Relaxed crystal structures

Al10As4S9 (R3), relaxed in r2SCAN+rVV10:
{"group": "R3", "cell": {"a": 13.798, "c": 9.318}, "sites": [["Al", "3a", 0, 0, 0], ["Al", "9b", 0.4602, 0.8589, 0.0056], ["Al", "9b", 0.9343, 0.6997, 0.0122], ["Al", "9b", 0.6082, 0.4696, 0.0135], ["As", "3a", 0, 0, 0.2575], ["As", "9b", 0.4621, 0.8502, 0.2669], ["S", "9b", 0.2332, 0.9246, 0.2585], ["S", "9b", 0.9252, 0.6985, 0.2578], ["S", "9b", 0.6088, 0.4546, 0.2636]]}

Al10As4S9 (P63), relaxed in r2SCAN+rVV10:
{"group": "P6_3", "cell": {"a": 13.797, "c": 6.262}, "sites": [["Al", "6c", 0.1325, 0.1889, 0.99], ["Al", "6c", 0.7246, 0.6304, 0.0154], ["Al", "6c", 0.197, 0.48, 0.0102], ["Al", "2b", "2/3", "1/3", 0.991], ["As", "6c", 0.1324, 0.1897, 0.3766], ["As", "2b", "2/3", "1/3", 0.3801], ["S", "6c", 0.7384, 0.6344, 0.3846], ["S", "6c", 0.2175, 0.4879, 0.3812], ["S", "6c", 0.4429, 0.4126, 0.409]]}

Al2S3 (Cmc21), relaxed in r2SCAN+rVV10:
{"group": "Cmc2_1", "cell": {"a": 11.16, "b": 6.446, "c": 6.029}, "sites": [["Al", "8b", 0.1589, 0.8299, 0], ["S", "8b", 0.1711, 0.8344, 0.3797], ["S", "4a", 0, 0.3241, 0.3706]]}

Al4As2S3 (Imm2), relaxed in r2SCAN+rVV10:
{"group": "Imm2", "cell": {"a": 19.119, "b": 3.831, "c": 5.505}, "sites": [["Al", "4c", 0.4079, 0, 0], ["Al", "4c", 0.1962, 0, 0.9723], ["As", "4c", 0.3045, 0, 0.7378], ["S", "4c", 0.0965, 0, 0.7439], ["S", "2b", 0, 0.5, 0.2659]]}

Al4As2S3 (P1), relaxed in r2SCAN+rVV10:
{"group": "P1", "cell": {"a": 6.709, "b": 10.153, "c": 7.339, "alpha": 66.45, "beta": 63.35, "gamma": 70.11}, "sites": [["Al", "1a", 0.7333, 0.2, 0], ["Al", "1a", 0.1139, 0.4027, -0.0228], ["Al", "1a", 0.4821, 0.6251, -0.0095], ["Al", "1a", 0.9376, 0.8075, -0.01], ["Al", "1a", 0.8537, 0.0905, 0.5097], ["Al", "1a", 0.2605, 0.301, 0.4959], ["Al", "1a", 0.663, 0.5182, 0.4795], ["Al", "1a", 0.0328, 0.7294, 0.4817], ["As", "1a", 0.9739, 0.3233, 0.3661], ["As", "1a", 0.3571, 0.5382, 0.3755], ["As", "1a", 0.5021, 0.4288, 0.8663], ["As", "1a", 0.8781, 0.6389, 0.868], ["S", "1a", 0.144, 0.938, 0.3632], ["S", "1a", 0.5767, 0.1294, 0.3735], ["S", "1a", 0.763, 0.7413, 0.358], ["S", "1a", 0.2872, 0.8392, 0.8655], ["S", "1a", 0.7068, 0.0302, 0.8818], ["S", "1a", 0.1092, 0.2207, 0.8674]]}

Al3AsS3 (P63mc), relaxed in r2SCAN+rVV10:
{"group": "P6_3mc", "cell": {"a": 7.567, "c": 6.114}, "sites": [["Al", "6c", 0.8323, 0.1677, 0], ["S", "6c", 0.8366, 0.1634, 0.3768], ["As", "2b", "1/3", "2/3", 0.3371]]}

Al4As2S3 (Pna21), relaxed in r2SCAN+rVV10:
{"group": "Pna2_1", "cell": {"a": 6.612, "b": 19.164, "c": 6.35}, "sites": [["Al", "4a", 0.3356, 0.8927, -0.0339], ["Al", "4a", 0.8191, -0.0028, -0.0278], ["Al", "4a", 0.323, 0.1057, 0], ["Al", "4a", 0.8377, 0.2018, 0.0246], ["As", "4a", 0.1687, 0.0012, 0.8562], ["As", "4a", 0.6616, 0.1052, 0.8539], ["S", "4a", 0.1694, 0.7994, 0.8693], ["S", "4a", 0.6703, 0.8958, 0.8614], ["S", "4a", 0.1627, 0.2041, 0.8831]]}

Al4As2S3 (Cc), relaxed in r2SCAN+rVV10:
{"group": "Cc", "cell": {"a": 6.69, "b": 19.164, "c": 6.626, "beta": 108.68}, "sites": [["Al", "4a", -0.0293, 0.1425, 0.6531], ["Al", "4a", -0.0215, 0.2466, 0.1686], ["Al", "4a", 0, 0.355, 0.6667], ["Al", "4a", 0.0275, 0.4525, 0.1549], ["As", "4a", 0.8601, 0.251, 0.7842], ["As", "4a", 0.8588, 0.3554, 0.2789], ["S", "4a", 0.8716, 0.0477, 0.7792], ["S", "4a", 0.8631, 0.1459, 0.2832], ["S", "4a", 0.8845, 0.4542, 0.7855]]}

Al4As2S3 (Pca21), relaxed in r2SCAN+rVV10:
{"group": "Pca2_1", "cell": {"a": 6.617, "b": 19.165, "c": 12.688}, "sites": [["Al", "4a", 0.2517, 0.1423, 0.984], ["Al", "4a", 0.7401, 0.2468, 0.9869], ["Al", "4a", 0.2471, 0.3553, 0.0023], ["Al", "4a", 0.7664, 0.4523, 0.0136], ["Al", "4a", 0.4153, 0.6427, 0.2357], ["Al", "4a", 0.8994, 0.7468, 0.2391], ["Al", "4a", 0.4075, 0.8554, 0.2486], ["Al", "4a", 0.9233, 0.9519, 0.264], ["As", "4a", 0.0899, 0.2515, 0.9304], ["As", "4a", 0.5857, 0.3555, 0.9297], ["As", "4a", 0.2463, 0.751, 0.1787], ["As", "4a", 0.7495, 0.8552, 0.1777], ["S", "4a", 0.0855, 0.0489, 0.9364], ["S", "4a", 0.5863, 0.1464, 0.9303], ["S", "4a", 0.0903, 0.454, 0.9429], ["S", "4a", 0.2544, 0.5485, 0.1857], ["S", "4a", 0.75, 0.6454, 0.1828], ["S", "4a", 0.2474, 0.9543, 0.1923]]}

Al4As2S3 (Cc), relaxed in r2SCAN+rVV10:
{"group": "Cc", "cell": {"a": 19.144, "b": 6.685, "c": 12.596, "beta": 90.07}, "sites": [["Al", "4a", 0.1, 0.5361, 0], ["Al", "4a", 0.1939, -0.0168, 0.0026], ["Al", "4a", 0.3045, 0.4913, -0.009], ["Al", "4a", 0.4065, 0.0134, -0.0079], ["Al", "4a", 0.0044, 0.6825, 0.2525], ["Al", "4a", 0.197, 0.6713, 0.2441], ["Al", "4a", 0.2986, 0.1467, 0.242], ["Al", "4a", 0.4097, 0.6418, 0.251], ["As", "4a", 0.1967, 0.3275, 0.9377], ["As", "4a", 0.3025, 0.8386, 0.9341], ["As", "4a", 0.3008, 0.4923, 0.1837], ["As", "4a", 0.4066, -0.0124, 0.1847], ["S", "4a", 0.0055, 0.3561, 0.9367], ["S", "4a", 0.0996, 0.8413, 0.9396], ["S", "4a", 0.4053, 0.3401, 0.9359], ["S", "4a", 0.0052, -0.0071, 0.1973], ["S", "4a", 0.0994, 0.5089, 0.1845], ["S", "4a", 0.1974, -0.0039, 0.1858]]}

Al4As2S3 (Cmc21), relaxed in r2SCAN+rVV10:
{"group": "Cmc2_1", "cell": {"a": 19.226, "b": 6.609, "c": 12.68}, "sites": [["Al", "4a", 0, -0.0147, 0.992], ["Al", "8b", 0.1086, 0.4971, 0.9913], ["Al", "4a", 0, 0.6506, 0.2483], ["Al", "8b", 0.1043, 0.1599, 0.2549], ["Al", "8b", 0.2033, 0.6745, 0.2716], ["As", "4a", 0, 0.3359, 0.9387], ["As", "4a", 0, -0.005, 0.1849], ["As", "8b", 0.1074, 0.5011, 0.1847], ["S", "8b", 0.1006, 0.8329, 0.9368], ["S", "8b", 0.2031, 0.3375, 0.9439], ["S", "8b", 0.203, -0.0011, 0.1997]]}

Al4As2S3 (Pca21), relaxed in r2SCAN:
{"group": "Pca2_1", "cell": {"a": 6.644, "b": 19.287, "c": 12.752}, "sites": [["Al", "4a", 0.2517, 0.1438, 0.984], ["Al", "4a", 0.74, 0.2478, 0.987], ["Al", "4a", 0.2473, 0.3552, 0.0022], ["Al", "4a", 0.7664, 0.4518, 0.0139], ["Al", "4a", 0.4151, 0.6438, 0.2356], ["Al", "4a", 0.8998, 0.7476, 0.239], ["Al", "4a", 0.4079, 0.8551, 0.2485], ["Al", "4a", 0.9217, 0.9515, 0.2644], ["As", "4a", 0.0889, 0.2521, 0.9299], ["As", "4a", 0.5853, 0.3557, 0.9294], ["As", "4a", 0.2457, 0.7515, 0.1783], ["As", "4a", 0.7492, 0.8553, 0.1774], ["S", "4a", 0.0894, 0.0505, 0.9358], ["S", "4a", 0.5845, 0.1485, 0.9294], ["S", "4a", 0.0912, 0.4541, 0.9455], ["S", "4a", 0.2557, 0.5502, 0.1851], ["S", "4a", 0.7483, 0.6473, 0.182], ["S", "4a", 0.2472, 0.9542, 0.1953]]}

Al4As2S3 (C2), relaxed in r2SCAN:
{"group": "C2", "cell": {"a": 19.667, "b": 5.47, "c": 7.745, "beta": 103.14}, "sites": [["Al", "4c", -0.0051, 0.4776, 0.2428], ["Al", "4c", 0.109, -0.0154, 0.0622], ["Al", "4c", 0.1038, 0, 0.5605], ["Al", "4c", 0.2019, 0.5504, 0.3479], ["As", "2a", 0, 0.7486, 0], ["As", "2b", 0, 0.7371, 0.5], ["As", "4c", 0.1044, 0.2609, 0.3091], ["S", "4c", 0.1034, 0.2298, 0.8101], ["S", "4c", 0.2033, 0.7561, 0.1057], ["S", "4c", 0.2049, 0.7775, 0.6051]]}

Al7As3S6 (Cmc21), relaxed in r2SCAN+rVV10:
{"group": "Cmc2_1", "cell": {"a": 34.225, "b": 6.687, "c": 6.274}, "sites": [["Al", "4a", 0, 0.3175, 0.978], ["Al", "8b", 0.0584, 0.8382, -0.0011], ["Al", "8b", 0.1614, 0.8414, 0.0007], ["Al", "8b", 0.2199, 0.3211, 0.9787], ["As", "4a", 0, 0.3331, 0.3669], ["As", "8b", 0.219, 0.332, 0.3651], ["S", "8b", 0.0557, 0.8395, 0.3681], ["S", "8b", 0.1102, 0.3137, 0.3744], ["S", "8b", 0.1643, 0.8381, 0.3685]]}
